Relaxed surfaces of LiCuSnTe2 (Pnma)

Miller indices refer to the conventional cell with roughly a = 15.8 Å, b = 4.3 Å, c = 7.4 Å. A slab's termination, or an adsorbate's site, needn't be the most stable one. Unless it was free, the lattice is the bulk crystal's, which may come from another functional.

A (100) slab (4 Cu, 4 Li, 4 Sn and 8 Te atoms), relaxed in r2SCAN+rVV10:
20
Lattice="4.2402 0 0 0 7.5589 0 0 0 28.1451" pbc="T T F"
Te 3.18 5.189 7.109
Li 1.06 3.473 8.096
Sn 1.06 6.943 8.239
Te 3.18 1.954 9.536
Cu 3.18 4.586 9.731
Cu 1.06 3.073 10.727
Te 1.06 5.703 10.949
Sn 3.18 0.453 12.154
Li 3.18 4.154 12.535
Te 1.06 2.263 13.339
Te 3.18 6.042 14.806
Li 1.06 0.374 15.61
Sn 1.06 4.233 15.991
Te 3.18 1.924 17.196
Cu 3.18 6.853 17.418
Cu 1.06 0.807 18.414
Te 1.06 5.734 18.609
Sn 3.18 3.164 19.906
Li 3.18 7.253 20.049
Te 1.06 1.409 21.036

A (101) slab (8 Cu, 8 Li, 8 Sn and 16 Te atoms), relaxed in r2SCAN+rVV10:
40
Lattice="4.2402 0 0 0 17.136 0 0 0 28.7955" pbc="T T F"
Sn 1.06 6.853 7.41
Te 3.18 8.687 8.322
Sn 3.18 12.248 8.762
Te 3.18 15.179 9.04
Te 1.06 5.103 9.734
Li 1.06 -0.001 9.858
Cu 3.18 6.682 10.187
Li 1.06 8.839 10.435
Cu 1.06 14.594 10.547
Te 1.06 11.774 10.778
Te 3.18 1.573 10.997
Cu 3.18 16.008 11.52
Li 3.18 4.363 11.684
Cu 1.06 6.53 11.897
Te 3.18 8.117 12.422
Li 3.18 13.405 12.377
Te 1.06 15.375 13.043
Sn 1.06 1.286 13.133
Te 1.06 4.561 13.809
Sn 1.06 10.251 13.917
Sn 3.18 6.421 14.878
Te 3.18 12.111 14.986
Sn 3.18 15.386 15.662
Te 3.18 1.297 15.752
Li 1.06 3.267 16.418
Te 1.06 8.555 16.374
Cu 3.18 10.142 16.899
Li 1.06 12.309 17.112
Cu 1.06 0.664 17.276
Te 1.06 15.099 17.798
Te 3.18 4.898 18.017
Cu 3.18 2.078 18.248
Li 3.18 7.833 18.36
Cu 1.06 9.989 18.609
Li 3.18 16.673 18.937
Te 3.18 11.569 19.062
Te 1.06 1.493 19.755
Sn 1.06 4.424 20.034
Te 1.06 7.984 20.474
Sn 3.18 9.818 21.385

A (001) slab (8 Cu, 8 Li, 8 Sn and 16 Te atoms), relaxed in r2SCAN+rVV10:
40
Lattice="4.2402 0 0 0 15.3788 0 0 0 32.3501" pbc="T T F"
Sn 1.06 1.679 7.326
Te 1.06 14.508 8.734
Te 3.18 2.992 8.901
Cu 3.18 0.442 9.772
Li 3.18 13.207 10.35
Li 1.06 2.236 10.938
Sn 3.18 5.953 10.993
Cu 1.06 14.906 11.303
Te 1.06 12.246 12.057
Te 3.18 0.723 12.419
Te 3.18 8.491 12.452
Te 1.06 4.644 12.601
Cu 1.06 7.394 13.585
Li 1.06 10.073 13.897
Sn 3.18 13.411 13.859
Sn 1.06 1.858 14.727
Li 3.18 5.428 14.689
Cu 3.18 8.173 15.033
Te 3.18 10.797 15.871
Te 1.06 6.935 16.163
Te 1.06 14.624 16.187
Te 3.18 3.108 16.479
Cu 3.18 0.483 17.317
Sn 1.06 9.548 17.623
Li 3.18 13.118 17.662
Li 1.06 2.384 18.453
Sn 3.18 5.721 18.491
Cu 1.06 15.084 18.765
Te 1.06 12.334 19.749
Te 3.18 0.802 19.899
Te 3.18 8.412 19.932
Te 1.06 4.556 20.293
Cu 1.06 7.217 21.047
Li 1.06 9.925 21.412
Sn 3.18 13.642 21.357
Li 3.18 5.517 22
Cu 3.18 8.131 22.578
Te 3.18 10.681 23.449
Te 1.06 6.819 23.616
Sn 1.06 9.368 25.024

A (201) slab (8 Cu, 8 Li, 8 Sn and 16 Te atoms), relaxed in r2SCAN+rVV10 with the first 20 atoms held:
40
Lattice="4.2402 0 0 0 21.5652 0 0 0 28.0153" pbc="T T F"
Te 3.18 6.987 11.736
Li 1.06 9.167 11.673
Cu 1.06 16.101 11.73
Te 3.18 17.726 11.692
Li 3.18 13.967 12.253
Sn 3.18 4.038 12.522
Te 3.18 11.056 12.523
Sn 1.06 20.203 12.531
Te 3.18 0.743 13
Cu 1.06 6.922 13.36
Cu 3.18 8.607 13.797
Te 1.06 14.785 14.157
Te 1.06 4.472 14.634
Sn 1.06 11.49 14.636
Sn 3.18 16.89 14.627
Li 1.06 1.561 14.904
Te 1.06 8.541 15.421
Cu 3.18 20.992 15.428
Li 3.18 6.362 15.485
Te 1.06 19.367 15.465
Sn 1.06 14.953 7.365
Te 3.18 16.996 7.639
Li 1.06 17.502 9.576
Cu 3.18 15.634 10.037
Te 1.06 14.026 10.129
Te 3.18 1.511 17.02
Te 3.18 12.275 17.106
Li 1.06 14.352 17.09
Cu 1.06 21.451 17.103
Li 3.18 19.368 17.586
Te 3.18 16.436 18.018
Sn 3.18 9.448 18.06
Cu 1.06 12.155 18.79
Cu 3.18 13.846 19.198
Te 1.06 20.187 19.525
Sn 3.18 0.663 19.79
Te 1.06 9.841 20.14
Sn 1.06 16.671 20.086
Li 3.18 11.687 20.713
Te 1.06 13.834 20.805

A (102) slab (12 Cu, 12 Li, 12 Sn and 24 Te atoms), relaxed in r2SCAN+rVV10 with the first 38 atoms held:
60
Lattice="4.2402 0 0 0 31.6728 0 0 0 29.9929" pbc="T T F"
Cu 1.06 18.286 11.698
Li 1.06 29.091 11.778
Te 1.06 23.542 11.928
Cu 1.06 26.299 12.083
Te 3.18 6.235 12.289
Te 3.18 19.702 12.495
Te 1.06 2.448 12.907
Te 1.06 15.915 13.113
Cu 3.18 27.524 13.319
Te 3.18 30.281 13.474
Sn 3.18 9.313 13.56
Li 3.18 24.732 13.624
Cu 3.18 3.864 13.704
Li 1.06 5.967 14.344
Te 3.18 12.25 14.39
Sn 1.06 21.404 14.481
Sn 3.18 17.485 14.592
Li 3.18 1.249 14.729
Te 1.06 26.639 14.682
Cu 1.06 3.352 15.368
Li 1.06 14.156 15.448
Sn 1.06 29.575 15.512
Te 1.06 8.607 15.598
Cu 1.06 11.364 15.753
Te 3.18 22.974 15.959
Te 3.18 4.768 16.165
Te 1.06 19.186 16.577
Te 1.06 0.981 16.783
Cu 3.18 12.59 16.989
Te 3.18 15.347 17.145
Sn 3.18 26.052 17.23
Li 3.18 9.798 17.294
Cu 3.18 20.603 17.374
Li 1.06 22.705 18.014
Te 3.18 28.988 18.06
Sn 3.18 2.551 18.262
Te 1.06 11.705 18.353
Li 3.18 17.988 18.399
Sn 1.06 19.431 7.357
Te 3.18 21.09 8.575
Te 1.06 17.273 9.306
Cu 3.18 18.79 9.996
Sn 3.18 24.428 10.013
Li 1.06 20.818 10.716
Te 3.18 27.267 10.727
Sn 1.06 4.603 11.025
Li 3.18 16.409 11.242
Sn 1.06 14.51 19.072
Cu 1.06 20.132 19.057
Li 1.06 30.779 19.092
Te 1.06 25.302 19.245
Cu 1.06 28.063 19.407
Te 3.18 21.608 19.783
Te 1.06 17.793 20.485
Li 3.18 26.607 20.69
Cu 3.18 29.286 20.696
Te 3.18 0.306 20.95
Sn 3.18 19.449 21.708
Te 1.06 28.24 22.002
Sn 1.06 31.035 22.779
